Relaxed structures: R-3m LaCuO2(01-12) on P4/nmm NaMgAs(001)

5 cells of LaCuO2(01-12) on 6 of NaMgAs(001), with [4-3-11] along [120]; the film is strained by +1.9% and −3.3% in the plane and +1.3% along its normal. The learned potential PET-MAD placed the film on the substrate, for up to three pairs of terminations. DFT then relaxed up to 6 Å on each side of the interface, with the rest of the substrate held and the rest of the film rigid, and the same atoms of each slab alone.

The interface (36 As, 30 Cu, 30 La, 36 Mg, 36 Na and 60 O atoms), relaxed in r2SCAN+rVV10:
228
Lattice="4.3654 8.7307 0 -8.7307 8.7307 0 0 0 51.2" pbc="T T F"
Na -0.007 2.186 6.713
Na -4.372 6.552 6.713
Na -0.007 6.552 6.713
Na -4.372 10.917 6.713
Na -0.007 10.917 6.713
Na -4.372 15.282 6.713
As -2.193 4.369 7.634
As 2.172 4.369 7.634
As -6.559 8.734 7.634
As -2.193 8.734 7.634
As 2.172 8.734 7.634
As -2.193 13.099 7.634
Mg -0.012 4.365 9.191
Mg -2.193 6.549 9.193
Mg 2.173 6.549 9.193
Mg -4.378 8.73 9.191
Mg -0.012 8.73 9.191
Mg 4.353 8.73 9.191
Mg -6.558 10.915 9.193
Mg -2.192 10.915 9.193
Mg 2.173 10.915 9.193
Mg -4.378 13.095 9.191
Mg -0.012 13.095 9.191
Mg -2.193 15.28 9.193
As -0.008 2.185 10.721
As -4.373 6.55 10.721
As -0.008 6.55 10.721
As -4.373 10.916 10.721
As -0.008 10.916 10.721
As -4.373 15.281 10.721
Na -2.183 4.365 11.736
Na 2.183 4.365 11.736
Na -6.548 8.731 11.736
Na -2.183 8.731 11.736
Na 2.183 8.731 11.736
Na -2.183 13.096 11.736
Na 0 2.183 13.645
Na -4.365 6.548 13.645
Na 0 6.548 13.645
Na -4.365 10.913 13.645
Na 0 10.913 13.645
Na -4.365 15.279 13.645
As -2.183 4.365 14.689
As 2.183 4.365 14.689
As -6.548 8.731 14.689
As -2.183 8.731 14.689
As 2.183 8.731 14.689
As -2.183 13.096 14.689
Mg 0 0 16.232
Mg -2.183 2.183 16.232
Mg -4.365 4.365 16.232
Mg 0 4.365 16.232
Mg -6.548 6.548 16.232
Mg -2.183 6.548 16.232
Mg 2.183 6.548 16.232
Mg -4.365 8.731 16.232
Mg 0 8.731 16.232
Mg -6.548 10.913 16.232
Mg -2.183 10.913 16.232
Mg -4.365 13.096 16.232
As 0 2.183 17.775
As -4.365 6.548 17.775
As 0 6.548 17.775
As -4.365 10.913 17.775
As 0 10.913 17.775
As -4.365 15.279 17.775
Na -2.183 4.365 18.82
Na 2.183 4.365 18.82
Na -6.548 8.731 18.82
Na -2.183 8.731 18.82
Na 2.183 8.731 18.82
Na -2.183 13.096 18.82
Na 0 2.183 20.728
Na -4.365 6.548 20.728
Na 0 6.548 20.728
Na -4.365 10.913 20.728
Na 0 10.913 20.728
Na -4.365 15.279 20.728
As -2.209 13.078 21.746
As -2.113 4.378 21.757
As -2.183 8.733 21.776
As 2.141 8.71 21.778
As -6.531 8.774 21.754
As -6.54 13.084 21.817
Mg -4.334 4.37 23.238
Mg -6.547 6.564 23.183
Mg -2.176 2.188 23.271
Mg -2.156 6.528 23.33
Mg 2.176 6.552 23.349
Mg -4.349 8.744 23.303
Mg 4.351 8.732 23.291
Mg -0.051 8.757 23.309
Mg -4.364 13.09 23.331
Mg 0.044 4.333 23.371
Mg -6.535 10.899 23.398
Mg -2.188 10.929 23.35
As -4.347 6.53 24.783
As -0.013 11.008 24.826
As -4.351 15.314 24.835
As 0.013 2.096 24.887
As -0.008 6.532 24.966
As -4.34 10.895 24.965
Na 1.713 8.918 25.733
Na -2.071 13.496 25.665
Na -6.514 8.325 25.795
Na -1.852 4.039 25.925
Na -2.438 8.611 25.932
Na -6.193 13.245 25.995
O -1.895 14.2 27.834
O -2.579 7.487 27.941
O 0.984 9.086 27.884
O -5.296 12.618 28.041
La -0.307 7.159 28.431
O -0.043 2.131 28.453
La -3.961 5.56 28.463
Cu -6.915 6.972 28.546
Cu 0.216 10.593 28.517
La -3.003 12.254 28.514
La 3.213 8.873 28.59
La -6.5 10.687 28.571
Cu -3.379 8.852 28.733
Cu -0.857 3.633 28.845
Cu -5.969 14.075 28.798
O -1.648 5.183 29.161
O -7.517 8.505 29.215
O -0.577 12.072 29.175
O 1.993 6.858 29.31
O -4.2 10.306 29.336
O -4.025 5.651 30.812
O -0.48 7.393 30.815
O -3.06 12.612 30.82
O 3.06 9.113 30.912
O -6.604 10.867 30.915
Cu -1.228 8.85 31.541
Cu -3.819 14.076 31.536
Cu 1.368 3.619 31.585
La -1.677 5.407 31.595
Cu -4.711 7.119 31.563
La 1.824 7.116 31.645
La -7.723 8.806 31.63
Cu 2.334 10.618 31.577
La -0.727 12.289 31.563
La -4.28 10.631 31.67
O -2.783 3.343 32.301
O 0.638 5.08 32.314
O -5.407 8.563 32.345
O -1.935 10.298 32.319
O -4.547 15.508 32.325
O -1.726 5.533 34.049
O 1.766 7.279 34.049
O -7.838 9.025 34.049
O -4.346 10.771 34.049
O -0.853 12.517 34.049
La -2.903 3.504 34.75
La 0.59 5.251 34.75
La -5.522 8.743 34.75
La -2.03 10.489 34.75
La -4.649 15.728 34.75
Cu 0.152 1.758 34.75
Cu -2.467 6.996 34.75
Cu 1.026 8.742 34.75
Cu -5.086 12.235 34.75
Cu -1.594 13.981 34.75
O -0.587 3.223 35.45
O -6.699 6.716 35.45
O -3.206 8.462 35.45
O 0.286 10.208 35.45
O -5.825 13.7 35.45
O -2.948 3.61 37.178
O 0.545 5.356 37.178
O -5.567 8.849 37.178
O -2.075 10.595 37.178
O -4.694 15.833 37.178
La -0.632 3.328 37.879
Cu -3.688 5.074 37.879
La -6.744 6.821 37.879
Cu -0.196 6.82 37.879
La -3.251 8.567 37.879
Cu 3.296 8.566 37.879
Cu -6.308 10.312 37.879
La 0.241 10.313 37.879
Cu -2.815 12.059 37.879
La -5.87 13.805 37.879
O -4.428 6.539 38.578
O -0.935 8.286 38.578
O 2.557 10.032 38.578
O -7.047 11.778 38.578
O -3.555 13.524 38.578
O -0.703 3.467 40.288
O -6.815 6.959 40.288
O -3.322 8.705 40.288
O 0.17 10.451 40.288
O -5.942 13.944 40.288
Cu -1.433 4.931 41.013
La -4.501 6.692 40.999
Cu 2.059 6.677 41.013
Cu -7.544 8.423 41.013
La -1.008 8.438 40.999
Cu -4.052 10.169 41.013
La 2.484 10.184 40.999
La -7.12 11.93 40.999
Cu -0.56 11.916 41.013
La -3.628 13.676 40.999
O 0.45 1.161 41.73
O -2.169 6.4 41.73
O 1.323 8.146 41.73
O -4.788 11.638 41.73
O -1.296 13.384 41.73
O 1.529 3.371 43.368
O -4.582 6.864 43.368
O -1.09 8.61 43.368
O 2.402 10.356 43.368
O -3.709 13.848 43.368
Cu -2.716 3.137 43.945
Cu 0.776 4.883 43.945
Cu -5.336 8.375 43.945
Cu -1.843 10.121 43.945
Cu -4.463 15.36 43.945
La 0.401 1.259 44.062
La -2.218 6.498 44.062
La 1.274 8.244 44.062
La -4.838 11.736 44.062
La -1.345 13.482 44.062
O -3.455 4.608 44.614
O 0.037 6.354 44.614
O 3.529 8.1 44.614
O -6.075 9.846 44.614
O -2.582 11.592 44.614

The strained slab of R-3m LaCuO2(01-12) alone (30 Cu, 30 La and 60 O atoms), relaxed in r2SCAN+rVV10:
120
Lattice="4.3654 8.7307 0 -8.7307 8.7307 0 0 0 30.24" pbc="T T F"
O -0.013 2.115 6.78
O -2.632 7.354 6.778
O 0.86 9.1 6.779
O -5.251 12.592 6.78
O -1.76 14.338 6.779
Cu -0.749 3.588 7.447
La -3.871 5.464 7.363
Cu -6.861 7.08 7.446
La -0.378 7.21 7.362
Cu -3.368 8.826 7.446
La 3.115 8.956 7.362
Cu 0.125 10.573 7.446
La -6.49 10.702 7.362
La -2.996 12.447 7.361
Cu -5.987 14.065 7.447
O -1.5 5.09 8.04
O 1.993 6.836 8.04
O -7.611 8.582 8.04
O -4.119 10.328 8.041
O -0.625 12.075 8.04
O -3.93 5.583 9.693
O -0.437 7.329 9.693
O 3.055 9.075 9.693
O -6.549 10.821 9.692
O -3.056 12.568 9.691
Cu 1.448 3.558 10.402
La -1.596 5.28 10.426
La 1.897 7.025 10.426
Cu -4.663 7.05 10.403
La -7.707 8.772 10.426
Cu -1.17 8.796 10.403
La -4.215 10.519 10.426
Cu 2.322 10.542 10.402
La -0.723 12.264 10.426
Cu -3.789 14.035 10.402
O -2.77 3.264 11.137
O 0.722 5.01 11.137
O -5.39 8.503 11.137
O -1.898 10.249 11.137
O -4.516 15.487 11.137
O -1.679 5.454 12.858
O 1.813 7.2 12.858
O -7.79 8.947 12.858
O -4.298 10.693 12.858
O -0.806 12.439 12.858
Cu 0.2 1.679 13.559
La -2.855 3.426 13.559
La 0.637 5.172 13.559
Cu -2.42 6.918 13.559
La -5.475 8.665 13.559
Cu 1.073 8.664 13.559
La -1.982 10.411 13.559
Cu -5.039 12.156 13.559
Cu -1.546 13.902 13.559
La -4.602 15.649 13.559
O -0.54 3.145 14.259
O -3.159 8.383 14.259
O 0.333 10.13 14.259
O -5.778 13.622 14.259
O -2.286 15.368 14.259
O -2.9 3.532 15.986
O 0.592 5.278 15.986
O -5.52 8.77 15.986
O -2.027 10.516 15.986
O -4.646 15.755 15.986
La -0.585 3.25 16.687
Cu -3.641 4.995 16.688
La -6.696 6.742 16.687
Cu -0.149 6.742 16.688
La -3.204 8.488 16.687
Cu 3.344 8.488 16.688
Cu -6.26 10.234 16.688
La 0.288 10.234 16.687
Cu -2.768 11.98 16.688
La -5.823 13.727 16.687
O -4.38 6.461 17.387
O -0.888 8.207 17.387
O 2.604 9.953 17.387
O -7 11.7 17.387
O -3.507 13.446 17.387
O -0.656 3.388 19.097
O -6.767 6.881 19.097
O -3.275 8.627 19.097
O 0.217 10.373 19.097
O -5.894 13.865 19.097
Cu -1.385 4.853 19.821
La -4.453 6.613 19.808
Cu 2.107 6.599 19.821
Cu -7.497 8.345 19.821
La -0.961 8.359 19.808
Cu -4.005 10.091 19.821
La 2.531 10.105 19.808
Cu -0.512 11.837 19.821
La -7.073 11.852 19.808
La -3.58 13.598 19.808
O 0.497 1.083 20.539
O -2.122 6.321 20.539
O 1.37 8.068 20.539
O -4.741 11.56 20.539
O -1.249 13.306 20.539
O 1.577 3.293 22.176
O -4.535 6.785 22.176
O -1.043 8.531 22.176
O 2.45 10.277 22.176
O -3.662 13.77 22.176
Cu -2.669 3.058 22.753
Cu 0.823 4.804 22.753
Cu -5.288 8.297 22.753
Cu -1.796 10.043 22.753
Cu -4.415 15.281 22.753
La 0.448 1.181 22.871
La -2.171 6.419 22.871
La 1.321 8.165 22.871
La -4.79 11.658 22.871
La -1.298 13.404 22.871
O -3.408 4.529 23.422
O 0.084 6.276 23.422
O 3.576 8.022 23.422
O -6.027 9.768 23.422
O -2.535 11.514 23.422
